Relaxed point defects in Ga2GeTe (I-42d)

Each is one defect in a periodic cell, named by the atoms that it adds and removes. Nearby atoms may have rearranged, and its site needn't be the most stable one. Unless it was free, the lattice is the bulk crystal's, which may come from another functional.

One Te vacancy (Ga24Ge12Te11, charge +2), relaxed in r2SCAN:
47
Lattice="2.9815 -8.9445 -5.9672 2.9815 8.9445 -5.9672 8.9445 -2.9815 5.9672" pbc="T T T"
Ge 5.916 -3.003 -8.99
Ga 7.652 -1.986 -7.677
Ga 4.283 1.973 -7.675
Ga 4.498 -4.259 -7.451
Te 5.974 -5.975 -5.969
Ge 8.952 -2.993 -5.922
Ge 2.97 2.983 -5.926
Ga 4.217 -7.477 -4.509
Ga 7.691 -4.493 -4.466
Ga 13.693 -4.458 -4.519
Ga 10.195 -1.462 -4.501
Ga 4.246 4.489 -4.503
Ga 3.986 -1.681 -4.278
Ga 7.937 1.688 -4.269
Te 5.96 -8.941 -2.989
Ge 8.948 -5.961 -2.992
Ge 3.035 -5.95 -3.03
Te 5.955 -2.982 -2.974
Te 11.922 -2.983 -3.009
Ge 8.954 -0.053 -2.957
Ge 2.975 0.052 -2.964
Te 5.955 2.982 -2.98
Ga 10.444 -10.7 -1.515
Ga 7.477 -7.202 -1.489
Ga 4.444 -4.726 -1.465
Ga 10.416 -4.719 -1.494
Ga 1.491 -1.246 -1.493
Ga 7.438 -1.235 -1.46
Ga 4.495 1.221 -1.466
Ga 10.432 1.251 -1.486
Ga 7.47 4.738 -1.481
Ge 11.927 -5.982 -0.057
Te 8.947 -8.959 -0.022
Ge 5.985 -5.943 -0.036
Te 2.99 -2.97 -0.005
Te 8.944 -2.983 -0.005
Ge 5.981 0.013 0.014
Te 8.943 2.984 0.001
Ga 10.671 -7.457 1.47
Ga 7.197 -4.458 1.5
Ga 4.753 -1.485 1.492
Ga 10.655 -1.504 1.492
Ga 7.202 1.501 1.5
Te 8.946 -5.964 2.975
Ge 5.96 -2.978 2.98
Te 8.946 0.003 2.978
Ge 8.952 -2.975 5.933

One Te vacancy (Ga24Ge12Te11, charge -2), loosely relaxed in r2SCAN:
47
Lattice="2.9815 -8.9445 -5.9672 2.9815 8.9445 -5.9672 8.9445 -2.9815 5.9672" pbc="T T T"
Ge 5.987 -2.921 -9.001
Ge 5.962 2.939 -8.973
Ga 4.516 -4.106 -7.455
Ga 6.937 -1.177 -7.421
Ga 4.897 1.247 -7.436
Ge 8.669 -2.709 -6.066
Ge 3.161 2.767 -6.049
Te 5.969 5.901 -5.983
Te 6.017 -5.869 -5.941
Ge 3.287 -2.667 -5.879
Ge 8.684 2.611 -5.85
Ga 13.639 -4.512 -4.573
Ga 4.852 -0.928 -4.55
Ga 4.262 -7.404 -4.537
Ga 10.178 -1.461 -4.542
Ga 7.136 0.869 -4.546
Ga 4.188 4.405 -4.481
Ga 7.764 -4.311 -4.403
Te 11.912 -3.001 -3.074
Te 5.963 -8.914 -3.035
Ge 8.896 -0.071 -3.006
Ge 3.072 -0.01 -3.015
Te 11.926 2.934 -2.994
Te 5.922 2.951 -2.988
Ge 8.891 5.952 -2.982
Ge 8.961 -5.896 -2.923
Te 5.96 -2.989 -2.873
Ga 10.467 -10.706 -1.534
Ga 7.4 -7.177 -1.474
Ga 4.488 -4.87 -1.459
Ga 1.55 -1.261 -1.534
Ga 10.492 1.094 -1.548
Ga 7.249 4.868 -1.517
Ga 10.526 -4.708 -1.426
Ga 7.516 -1.315 -1.407
Ga 4.436 1.278 -1.444
Te 8.88 2.984 -0.087
Te 9.049 -8.882 -0.031
Ge 0.052 -0.003 -0.049
Ge 5.985 0.019 -0.007
Te 8.867 -3.101 0.126
Ga 10.9 -7.304 1.479
Ga 4.729 -1.488 1.459
Ga 10.727 -1.512 1.508
Ga 7.17 1.528 1.518
Ga 6.972 -4.697 1.558
Te 8.973 0.042 2.986

One Te vacancy (Ga24Ge12Te11, charge +1, atomic moments summing to 0.4 μB), relaxed in r2SCAN:
47
Lattice="2.9815 -8.9445 -5.9672 2.9815 8.9445 -5.9672 8.9445 -2.9815 5.9672" pbc="T T T"
Ge 5.947 -2.985 -8.987
Te 8.915 -0.011 -8.946
Ga 4.401 1.819 -7.56
Ga 4.494 -4.239 -7.485
Ga 7.479 -1.814 -7.516
Te 5.967 -5.966 -5.973
Ge 8.914 -2.958 -5.936
Ge 3.012 2.944 -5.929
Ga 4.212 -7.471 -4.503
Ga 7.702 -4.482 -4.463
Ga 13.682 -4.476 -4.515
Ga 10.178 -1.465 -4.496
Ga 4.241 4.48 -4.493
Ga 4.095 -1.592 -4.393
Ga 7.914 1.673 -4.288
Ge 3 -5.968 -3.022
Ge 8.943 -5.966 -2.99
Te 5.955 -2.981 -2.983
Te 11.925 -2.977 -3.016
Ge 2.996 0.03 -2.983
Ge 8.958 -0.038 -2.952
Te 5.961 2.987 -2.976
Ge 8.935 5.967 -2.987
Ga 10.443 -10.708 -1.508
Ga 7.463 -7.218 -1.503
Ga 4.447 -4.739 -1.493
Ga 10.431 -4.719 -1.513
Ga 1.505 -1.251 -1.505
Ga 7.438 -1.237 -1.465
Ga 4.486 1.227 -1.472
Ga 10.465 1.222 -1.477
Ga 7.445 4.76 -1.476
Ge 11.938 -5.972 -0.067
Te 8.946 -8.963 -0.018
Ge 5.977 -5.955 -0.044
Te 2.99 -2.983 -0.008
Te 8.946 -2.986 -0.005
Ge 5.968 0.009 0.012
Te 8.942 2.977 -0.018
Ga 10.693 -7.443 1.469
Ga 7.185 -4.466 1.496
Ga 4.734 -1.481 1.501
Ga 10.67 -1.504 1.499
Ga 7.198 1.503 1.49
Te 8.948 -5.972 2.968
Te 8.94 -0.004 2.971
Ge 8.958 -2.988 5.935

One Te vacancy (Ga24Ge12Te11, charge -1, atomic moments summing to 0.5 μB), loosely relaxed in r2SCAN:
47
Lattice="2.9815 -8.9445 -5.9672 2.9815 8.9445 -5.9672 8.9445 -2.9815 5.9672" pbc="T T T"
Ge 5.977 -2.959 -8.979
Ga 4.407 1.849 -7.585
Ga 4.513 -4.132 -7.414
Ga 7.378 -1.654 -7.444
Ge 8.894 -2.915 -5.967
Te 5.962 5.902 -5.98
Te 6.008 -5.902 -5.905
Ge 3.287 -2.649 -5.885
Ge 8.684 2.636 -5.868
Ga 4.85 -0.909 -4.598
Ga 7.113 0.892 -4.623
Ga 4.244 -7.461 -4.516
Ga 13.708 -4.478 -4.544
Ga 10.223 -1.441 -4.515
Ga 4.19 4.433 -4.475
Ga 7.763 -4.394 -4.364
Ge 8.855 -0.048 -3.055
Te 5.978 -8.961 -3.019
Ge 3.026 -5.936 -3.048
Te 11.94 -2.965 -3.042
Ge 3.083 -0.013 -3.031
Te 5.911 2.945 -3.009
Te 11.909 2.941 -2.999
Ge 8.906 5.94 -2.994
Ge 8.964 -5.94 -2.888
Te 5.971 -2.97 -2.93
Ga 1.562 -1.284 -1.56
Ga 10.359 1.188 -1.557
Ga 10.456 -10.713 -1.527
Ga 4.506 -4.823 -1.458
Ga 7.371 4.75 -1.512
Ga 7.406 -7.204 -1.441
Ga 10.518 -4.707 -1.419
Ga 7.507 -1.304 -1.437
Ga 4.433 1.276 -1.448
Ge 0.07 -0.012 -0.078
Te 9.057 -8.893 -0.009
Ge 11.867 -0.052 0.001
Ge 5.986 0.017 -0.021
Te 8.909 2.981 -0.025
Te 8.859 -3.094 0.097
Ga 10.878 -7.256 1.469
Ga 6.985 -4.683 1.531
Ga 4.747 -1.498 1.452
Ga 10.659 -1.542 1.539
Ga 7.157 1.499 1.536
Te 8.963 0.034 3.016

One Te vacancy (Ga24Ge12Te11, charge -3, atomic moments summing to 0.6 μB), loosely relaxed in r2SCAN:
47
Lattice="2.9815 -8.9445 -5.9672 2.9815 8.9445 -5.9672 8.9445 -2.9815 5.9672" pbc="T T T"
Ge 5.95 -2.908 -8.952
Te 8.903 -0.003 -8.954
Ge 5.971 2.937 -8.94
Ga 4.462 -4.14 -7.452
Ga 6.801 -1.201 -7.256
Ga 5.031 1.252 -7.302
Te 6.003 -5.898 -5.96
Ge 8.654 -2.716 -6.04
Ge 3.191 2.791 -6.037
Te 5.981 5.911 -5.971
Ge 3.216 -2.742 -5.86
Ge 8.755 2.681 -5.855
Ga 4.896 -1.025 -4.697
Ga 7.081 0.961 -4.713
Ga 4.26 -7.414 -4.508
Ga 13.625 -4.495 -4.541
Ga 10.138 -1.466 -4.496
Ga 4.172 4.448 -4.453
Ga 7.757 -4.348 -4.414
Ge 3.126 -0.066 -3.076
Ge 8.847 0.03 -3.063
Te 11.928 -2.964 -3.022
Te 11.937 2.949 -2.98
Te 5.929 2.992 -2.987
Ge 8.902 5.951 -2.98
Ge 8.969 -5.923 -2.939
Te 5.964 -2.994 -2.899
Ga 10.499 1.072 -1.558
Ga 10.461 -10.715 -1.515
Ga 7.404 -7.187 -1.491
Ga 4.536 -4.849 -1.473
Ga 7.513 -1.274 -1.456
Ga 1.578 -1.24 -1.538
Ga 4.447 1.26 -1.485
Ga 7.24 4.882 -1.512
Ga 10.53 -4.725 -1.448
Te 8.884 2.994 -0.073
Te 9.011 -8.917 -0.019
Ge 0.057 -0.009 -0.033
Ge 5.979 0.016 -0.012
Te 8.905 -3.058 0.083
Ga 10.849 -7.361 1.49
Ga 7.036 -4.642 1.522
Ga 4.723 -1.474 1.48
Ga 10.765 -1.529 1.492
Ga 7.184 1.517 1.501
Te 8.971 0.002 2.966

One Ge vacancy (Ga24Ge11Te12, charge -4), relaxed in r2SCAN:
47
Lattice="2.9815 -8.9445 -5.9672 2.9815 8.9445 -5.9672 8.9445 -2.9815 5.9672" pbc="T T T"
Ge 5.943 -2.796 -9.115
Ga 4.494 -4.092 -7.581
Ga 7.496 -1.763 -7.524
Ga 4.447 1.782 -7.53
Te 5.904 -5.92 -6.018
Ge 8.957 -2.983 -5.976
Te 11.937 -0.091 -5.987
Te 5.925 -0.016 -5.972
Ge 3.002 3.018 -5.982
Ga 3.798 -7.86 -4.995
Ga 14.101 -4.064 -4.92
Ga 7.685 -4.497 -4.522
Ga 10.168 -1.488 -4.451
Ga 7.692 1.484 -4.487
Ga 4.24 4.555 -4.498
Ga 4.093 -1.461 -4.418
Ge 3.033 -6.136 -3.165
Te 5.975 -8.923 -3.017
Ge 8.932 -5.962 -2.986
Te 5.928 -2.987 -2.989
Te 11.886 -2.983 -2.991
Ge 8.91 -0.006 -2.975
Te 5.953 2.983 -2.974
Ge 2.831 -0.028 -2.853
Ga 4.416 -4.845 -1.556
Ga 7.473 -7.277 -1.48
Ga 10.407 -4.687 -1.488
Ga 7.412 -1.216 -1.462
Ga 4.416 1.242 -1.471
Ga 10.425 1.256 -1.513
Ga 7.518 4.729 -1.483
Ga 10.897 -11.132 -1.028
Ga 1.159 -0.902 -1.048
Ge 5.972 -5.986 -0.028
Ge 11.901 -5.965 -0.015
Te 3.069 -2.981 0.003
Te 8.911 -2.959 0.042
Ge 5.938 0.025 0.046
Te 9.008 3.019 0.018
Ga 10.653 -7.521 1.479
Ga 7.254 1.528 1.478
Ga 7.149 -4.526 1.556
Ga 4.828 -1.528 1.63
Ga 10.724 -1.419 1.553
Te 8.963 -5.978 2.971
Te 8.93 0.045 2.995
Ge 6.161 -2.954 3.147

One Ge vacancy (Ga24Ge11Te12, charge +2), relaxed in r2SCAN:
47
Lattice="2.9815 -8.9445 -5.9672 2.9815 8.9445 -5.9672 8.9445 -2.9815 5.9672" pbc="T T T"
Ge 6.088 -3.027 -9.03
Ge 5.829 3.028 -8.861
Ga 4.466 -4.08 -7.496
Ga 7.422 -1.757 -7.429
Ga 4.409 1.616 -7.441
Te 5.981 -5.882 -6.008
Ge 8.959 -2.977 -5.991
Te 5.897 -0.052 -5.902
Te 11.911 0.029 -5.916
Ge 8.929 2.956 -5.947
Te 5.928 5.953 -5.948
Ga 14.152 -4.595 -4.934
Ga 7.746 1.383 -4.497
Ga 4.306 4.333 -4.474
Ga 7.704 -4.39 -4.443
Ga 10.239 -1.607 -4.439
Ga 4.041 -1.489 -4.302
Ga 4.558 -7.065 -4.129
Te 12.123 -3.08 -3.172
Ge 8.869 5.835 -3.068
Te 6.003 -8.957 -2.976
Ge 8.96 -5.899 -3.014
Ge 8.976 -0.103 -3.011
Te 5.99 2.852 -2.98
Te 5.916 -2.97 -2.948
Te 11.909 2.938 -2.95
Ge 2.719 -0.018 -2.754
Ga 10.044 -10.323 -1.878
Ga 10.494 -4.681 -1.565
Ga 7.485 -7.129 -1.505
Ga 4.476 -4.722 -1.464
Ga 7.469 -1.248 -1.487
Ga 10.428 1.144 -1.524
Ga 4.428 1.167 -1.461
Ga 7.408 4.659 -1.491
Ga 1.097 -1.221 -1.13
Te 9.023 2.982 -0.096
Ge 11.924 -5.889 -0.011
Te 8.964 -2.984 -0.012
Ge 11.918 -0.056 -0.001
Ge 6.006 0.025 -0.018
Ga 4.759 -1.492 1.417
Ga 7.195 1.596 1.429
Ga 10.729 -7.395 1.47
Ga 7.269 -4.52 1.452
Ga 10.681 -1.515 1.534
Te 8.942 0.105 2.952

One Ge vacancy (Ga24Ge11Te12, charge -2), loosely relaxed in r2SCAN:
47
Lattice="2.9815 -8.9445 -5.9672 2.9815 8.9445 -5.9672 8.9445 -2.9815 5.9672" pbc="T T T"
Ge 5.906 -2.761 -9.131
Te 9.019 -0.058 -8.918
Ga 4.47 -4.09 -7.59
Ga 7.43 -1.785 -7.477
Ga 4.454 1.777 -7.509
Te 5.962 -5.891 -6.005
Ge 8.935 -2.983 -5.958
Te 12.028 -0.199 -6.019
Ge 8.944 2.906 -6.007
Te 5.886 -0.017 -5.945
Ga 4.186 -7.869 -4.718
Ga 13.746 -4.005 -4.731
Ga 4.201 4.629 -4.575
Ga 7.725 -4.498 -4.472
Ga 10.156 -1.444 -4.489
Ga 7.655 1.488 -4.48
Ga 4.107 -1.524 -4.385
Ge 3.025 -6.146 -3.154
Ge 8.955 -5.992 -2.962
Te 5.952 -3 -2.959
Ge 8.893 0.008 -2.991
Te 5.912 3.037 -3.028
Ge 8.976 5.819 -2.958
Te 11.825 -2.954 -2.941
Ge 2.976 0.117 -2.928
Ga 4.443 -4.842 -1.573
Ga 10.43 1.28 -1.576
Ga 7.521 -7.302 -1.457
Ga 4.516 1.308 -1.466
Ga 7.423 4.683 -1.477
Ga 10.391 -4.725 -1.437
Ga 7.454 -1.225 -1.441
Ga 1.295 -0.227 -1.12
Te 2.975 -2.88 -0.087
Ge 11.931 0.086 -0.061
Ge 11.904 -5.992 0.008
Ge 5.978 0.023 0.046
Te 8.958 2.992 -0.008
Te 8.931 -2.973 0.083
Ga 10.655 -7.556 1.45
Ga 7.191 -4.634 1.527
Ga 4.803 -1.556 1.531
Ga 10.738 -1.349 1.515
Ga 7.267 1.48 1.533
Te 9.02 -5.959 3.001
Te 8.948 -0.022 3.06
Ga 7.728 -2.645 4.733

One Ge vacancy (Ga24Ge11Te12, charge -3, atomic moments summing to 0.6 μB), loosely relaxed in r2SCAN:
47
Lattice="2.9815 -8.9445 -5.9672 2.9815 8.9445 -5.9672 8.9445 -2.9815 5.9672" pbc="T T T"
Ge 5.925 -2.789 -9.111
Ga 4.494 -4.113 -7.57
Ga 7.47 -1.768 -7.505
Ga 4.452 1.782 -7.514
Te 5.915 -5.929 -6.001
Ge 8.946 -2.987 -5.971
Te 11.971 -0.125 -5.982
Te 5.919 -0.011 -5.965
Ga 3.919 -7.939 -4.898
Ga 13.939 -4.007 -4.806
Ga 7.689 -4.498 -4.507
Ga 10.162 -1.477 -4.464
Ga 7.676 1.492 -4.484
Ga 4.218 4.578 -4.522
Ga 4.122 -1.484 -4.421
Ge 3.027 -6.142 -3.157
Te 5.982 -8.946 -2.997
Ge 8.941 -5.968 -2.981
Te 5.94 -2.989 -2.977
Te 11.871 -2.971 -2.969
Ge 8.911 0.009 -2.983
Te 5.935 3.008 -2.994
Ge 2.914 0.037 -2.904
Ge 9.069 5.939 -2.874
Ga 4.424 -4.838 -1.569
Ga 7.49 -7.282 -1.48
Ga 10.406 -4.707 -1.471
Ga 7.435 -1.219 -1.459
Ga 4.457 1.276 -1.464
Ga 10.423 1.275 -1.523
Ga 7.48 4.707 -1.482
Ga 1.239 -0.734 -1.158
Ge 5.972 -5.998 -0.027
Ge 11.912 -5.973 -0.006
Te 8.922 -2.967 0.048
Te 3.012 -2.929 -0.031
Ge 5.964 0.029 0.04
Ge 11.935 0.054 -0.027
Te 8.991 3.018 0.017
Ga 10.667 -7.522 1.476
Ga 7.165 -4.549 1.544
Ga 10.721 -1.402 1.531
Ga 7.264 1.506 1.509
Ga 4.81 -1.517 1.586
Te 8.989 -5.946 3.005
Te 8.938 -0.004 3.033
Ga 7.839 -2.334 4.852

One Ge vacancy (Ga24Ge11Te12, charge +1, atomic moments summing to 0.6 μB), relaxed in r2SCAN:
47
Lattice="2.9815 -8.9445 -5.9672 2.9815 8.9445 -5.9672 8.9445 -2.9815 5.9672" pbc="T T T"
Ga 5.76 -1.241 -10.921
Ge 6.135 -2.913 -9.039
Ge 5.859 2.956 -8.894
Ga 4.511 -4.052 -7.512
Ga 7.51 -1.744 -7.401
Ga 4.371 1.691 -7.425
Te 5.787 -5.985 -5.952
Ge 8.943 2.934 -5.961
Ge 8.938 -3.022 -5.918
Te 5.905 -0.021 -5.913
Te 11.878 -0.014 -5.921
Ga 7.613 -4.498 -4.488
Ga 7.717 1.416 -4.475
Ga 4.32 4.392 -4.458
Ga 3.926 -7.737 -4.383
Ga 4.083 -1.491 -4.363
Ga 10.191 -1.622 -4.35
Te 12.052 -3.045 -3.054
Te 5.986 -8.953 -2.982
Ge 8.944 -5.915 -3.02
Te 5.919 -2.979 -2.967
Ge 8.951 -0.048 -2.969
Te 11.913 2.897 -2.994
Ge 8.882 5.831 -3.047
Te 5.99 2.904 -2.94
Ge 2.805 -0.01 -2.806
Ga 10.071 -10.326 -1.874
Ga 7.475 -7.17 -1.534
Ga 4.502 -4.793 -1.534
Ga 10.441 -4.664 -1.55
Ga 7.428 -1.227 -1.483
Ga 10.386 1.217 -1.453
Ga 4.378 1.252 -1.415
Ga 7.45 4.672 -1.418
Ga 1.265 -1.324 -1.295
Ge 11.902 -5.899 -0.031
Te 3.034 -3.031 0.001
Te 8.939 -2.96 0.004
Ge 11.901 0.001 0.047
Ge 5.987 0.074 -0.015
Te 9.145 3.12 0.003
Ga 10.743 -7.457 1.446
Ga 7.254 -4.522 1.442
Ga 7.243 1.647 1.399
Ga 10.683 -1.5 1.546
Ga 4.77 -1.45 1.464
Te 8.95 0.122 2.954

One Ge vacancy (Ga24Ge11Te12, charge -1, atomic moments summing to 0.6 μB), loosely relaxed in r2SCAN:
47
Lattice="2.9815 -8.9445 -5.9672 2.9815 8.9445 -5.9672 8.9445 -2.9815 5.9672" pbc="T T T"
Ge 6.06 -2.988 -9.031
Ga 4.491 -4.102 -7.473
Ga 4.499 1.686 -7.489
Ga 7.458 -1.75 -7.447
Te 6.014 -5.847 -5.965
Ge 8.982 -2.977 -5.984
Ge 8.963 2.871 -5.998
Ge 3.004 2.955 -5.999
Te 5.843 -0.081 -5.871
Ga 14.033 -4.454 -4.817
Ga 4.307 -7.556 -4.579
Ga 10.277 -1.537 -4.504
Ga 7.717 1.375 -4.518
Ga 4.327 4.425 -4.539
Ga 7.711 -4.38 -4.447
Ga 3.887 -1.511 -4.172
Te 12.067 -3.068 -3.115
Ge 8.936 5.856 -3.089
Te 6.034 -8.992 -3.006
Ge 3.02 -6.055 -3.048
Ge 8.946 -5.911 -3
Ge 8.998 -0.074 -3.02
Te 5.983 2.894 -3.004
Te 5.914 -2.961 -2.929
Ge 2.587 0.052 -2.603
Ga 10.496 1.207 -1.581
Ga 7.509 -7.253 -1.526
Ga 4.464 -4.807 -1.49
Ga 10.467 -4.71 -1.507
Ga 7.491 -1.231 -1.483
Ga 7.456 4.7 -1.531
Ga 4.422 1.234 -1.45
Ga 0.622 0.043 -0.611
Te 9.043 -9.076 -0.093
Te 2.969 -3.012 -0.082
Te 9.012 2.988 -0.094
Ge 11.895 -5.955 0.045
Te 8.952 -2.997 0.017
Ge 5.983 0.011 -0.013
Ga 4.749 -1.588 1.395
Ga 7.185 1.589 1.426
Ga 10.658 -7.534 1.471
Ga 7.235 -4.641 1.487
Ga 10.722 -1.458 1.545
Te 8.939 0.131 2.913
Te 9.006 -5.998 2.985
Ga 7.583 -1.888 4.244

One Ga vacancy (Ga23Ge12Te12, charge -3), loosely relaxed in r2SCAN:
47
Lattice="2.9815 -8.9445 -5.9672 2.9815 8.9445 -5.9672 8.9445 -2.9815 5.9672" pbc="T T T"
Ge 5.957 -2.93 -8.968
Ga 7.523 -1.723 -7.51
Ga 4.531 1.873 -7.545
Ga 4.539 -4.208 -7.433
Ge 8.941 -2.978 -5.965
Te 5.946 -0.003 -5.982
Ge 2.998 2.997 -5.986
Te 5.899 -5.997 -5.924
Ge 3.203 -8.548 -5.651
Ga 7.681 -4.521 -4.548
Ga 13.782 -4.329 -4.53
Ga 4.178 -1.496 -4.458
Ga 10.188 -1.496 -4.479
Ga 7.719 1.477 -4.499
Ga 4.211 4.538 -4.503
Ge 3.154 -6.333 -3.297
Te 5.893 -8.918 -3.078
Ge 8.897 -5.991 -2.988
Te 5.929 -3.03 -2.989
Te 11.896 -2.99 -2.951
Ge 8.931 -0.019 -2.981
Te 5.96 2.989 -3.001
Ge 2.951 -0.014 -2.931
Ga 4.302 -4.904 -1.608
Ga 7.381 -7.297 -1.539
Ga 10.415 -4.779 -1.491
Ga 7.407 -1.246 -1.495
Ga 10.435 1.246 -1.507
Ga 7.466 4.74 -1.486
Ga 10.515 -10.837 -1.38
Ga 4.423 1.294 -1.449
Ga 1.361 -1.092 -1.334
Ge 5.922 -5.973 -0.075
Te 8.94 -8.958 -0.025
Ge 11.91 -6.004 0.014
Te 3.009 -2.953 -0.02
Te 8.934 -2.99 0.012
Ge 5.926 -0.008 0.011
Te 8.958 2.997 0.017
Ga 7.158 -4.534 1.477
Ga 10.725 -1.468 1.519
Ga 7.191 1.48 1.494
Ga 10.76 -7.574 1.56
Ga 4.714 -1.476 1.587
Te 8.943 -5.964 2.962
Ge 6.011 -3.001 2.994
Te 8.937 0.005 3.009

One Ga vacancy (Ga23Ge12Te12, charge -2, atomic moments summing to 0.6 μB), loosely relaxed in r2SCAN:
47
Lattice="2.9815 -8.9445 -5.9672 2.9815 8.9445 -5.9672 8.9445 -2.9815 5.9672" pbc="T T T"
Ge 5.976 2.69 -9.21
Ge 5.959 -2.941 -8.97
Ga 7.528 -1.741 -7.517
Ga 4.478 1.752 -7.504
Ga 4.553 -4.231 -7.442
Ge 2.99 -3.011 -5.98
Ge 8.947 -2.983 -5.969
Te 5.947 -0.029 -5.978
Te 11.901 -0.018 -5.995
Ge 2.994 3.001 -5.987
Te 5.901 -6.004 -5.919
Ge 3.148 -8.537 -5.603
Ga 7.69 -4.528 -4.559
Ga 13.757 -4.346 -4.502
Ga 10.162 -1.491 -4.472
Ga 7.701 1.487 -4.503
Ga 4.216 4.529 -4.507
Ga 4.168 -1.507 -4.444
Te 5.895 -8.928 -3.071
Ge 8.899 -5.996 -2.998
Te 5.944 -3.026 -3.002
Te 11.866 -3.013 -2.954
Ge 8.923 0.001 -2.987
Te 5.964 3.002 -3.003
Ge 2.972 0.016 -2.934
Ga 7.394 -7.303 -1.553
Ga 4.401 -4.911 -1.643
Ga 10.393 -4.789 -1.485
Ga 7.42 -1.24 -1.488
Ga 10.442 1.253 -1.517
Ga 7.473 4.742 -1.488
Ga 10.505 -10.814 -1.385
Ga 4.447 1.305 -1.447
Ga 1.448 -1.039 -1.285
Ge 5.955 -5.994 -0.066
Te 3.009 -2.986 -0.044
Te 8.936 -2.99 0.011
Ge 5.938 -0.004 0.007
Te 8.971 2.998 0.011
Ga 10.705 -7.528 1.463
Ga 7.173 -4.525 1.479
Ga 10.717 -1.466 1.514
Ga 7.202 1.478 1.496
Ga 4.719 -1.476 1.565
Te 8.985 -5.931 3.012
Ge 6.013 -3.001 2.99
Te 8.942 0.002 3.011

One interstitial Te atom (Ga24Ge12Te13, charge -2), loosely relaxed in r2SCAN:
49
Lattice="2.9815 -8.9445 -5.9672 2.9815 8.9445 -5.9672 8.9445 -2.9815 5.9672" pbc="T T T"
Ge 6.01 -3.057 -8.935
Ga 7.483 -1.768 -7.47
Ga 4.522 1.771 -7.548
Ga 4.789 -4.139 -7.135
Ge 8.97 -3.009 -5.982
Te 5.988 0.039 -5.987
Ge 3.012 8.811 -5.905
Te 6.065 -5.944 -5.766
Ge 3.249 -2.863 -5.803
Te 11.844 -0.069 -5.822
Ga 4.241 -7.523 -4.485
Ga 7.766 1.506 -4.532
Ga 4.213 4.435 -4.537
Ga 13.677 -4.564 -4.422
Ga 10.083 -1.508 -4.424
Ga 7.832 -4.418 -4.321
Ga 4.261 -1.264 -4.31
Ge 9.103 -6.079 -3.055
Ge 2.708 0.134 -3.089
Te 6.018 -8.964 -2.964
Ge 3.057 -5.982 -3.05
Te 11.961 -3.011 -3.015
Ge 8.889 0.006 -2.971
Te 5.962 3.013 -3.045
Te 6.007 -2.886 -2.944
Te 11.619 -8.457 -1.866
Ga 4.111 1.476 -1.724
Ga 10.741 -5.061 -1.588
Ga 4.546 -4.739 -1.565
Ga 10.448 1.229 -1.553
Ga 7.53 4.851 -1.613
Ga 7.556 -7.223 -1.495
Ga 1.462 -1.283 -1.525
Ga 10.476 -10.746 -1.337
Ga 7.471 -1.073 -1.334
Te 9.08 -3.392 -0.369
Ge 5.544 0.115 -0.445
Te 2.992 -3.02 -0.057
Ge 11.96 -0.023 -0.098
Te 8.949 3.05 -0.133
Ge 6.033 -5.946 -0.048
Ga 6.859 1.636 0.95
Ga 10.595 -1.679 1.069
Te 8.248 -0.583 1.236
Ga 10.83 -7.495 1.361
Ga 7.314 -4.451 1.401
Ga 4.799 -1.381 1.359
Te 8.982 -5.996 2.921
Ge 6.105 -2.854 2.856

One interstitial Te atom (Ga24Ge12Te13, charge -1, atomic moments summing to 0.5 μB), loosely relaxed in r2SCAN:
49
Lattice="2.9815 -8.9445 -5.9672 2.9815 8.9445 -5.9672 8.9445 -2.9815 5.9672" pbc="T T T"
Ge 6.028 -3.024 -8.953
Ga 7.492 -1.755 -7.469
Ga 4.551 1.765 -7.535
Ga 4.797 -4.149 -7.197
Ge 3.047 2.973 -6.072
Ge 8.969 -3.002 -5.985
Te 5.981 0.011 -5.985
Ge 3.164 -2.942 -5.866
Ge 3.022 8.848 -5.906
Te 6.077 -5.996 -5.848
Te 11.84 -0.051 -5.811
Ga 4.259 -7.5 -4.482
Ga 7.757 1.492 -4.522
Ga 4.228 4.445 -4.531
Ga 13.686 -4.537 -4.435
Ga 7.793 -4.431 -4.377
Ga 10.096 -1.525 -4.412
Ga 4.221 -1.353 -4.373
Ge 9.058 -6.051 -3.068
Ge 2.736 0.087 -3.111
Te 5.979 3.008 -3.051
Te 6.014 -8.947 -2.963
Ge 3.062 -5.968 -3.041
Te 11.971 -3.005 -3.009
Te 5.975 -2.917 -2.992
Ge 8.902 -0.002 -2.965
Te 11.596 -8.419 -1.958
Ga 4.208 1.373 -1.764
Ga 10.683 -5 -1.619
Ga 7.518 4.844 -1.602
Ga 7.545 -7.212 -1.493
Ga 4.537 -4.733 -1.541
Ga 1.466 -1.263 -1.518
Ga 10.454 1.22 -1.544
Ga 7.462 -1.157 -1.392
Ga 10.447 -10.724 -1.307
Ge 5.632 0.091 -0.366
Te 9.032 -3.318 -0.347
Te 8.966 3.057 -0.131
Ge 6.025 -5.952 -0.035
Te 3.001 -2.996 -0.047
Ga 6.918 1.664 0.975
Ga 10.649 -1.648 1.089
Ga 7.279 -4.441 1.423
Ga 4.784 -1.392 1.394
Te 8.303 -0.574 1.376
Ga 10.755 -7.465 1.457
Te 8.964 -5.974 2.94
Ge 6.088 -2.852 2.891
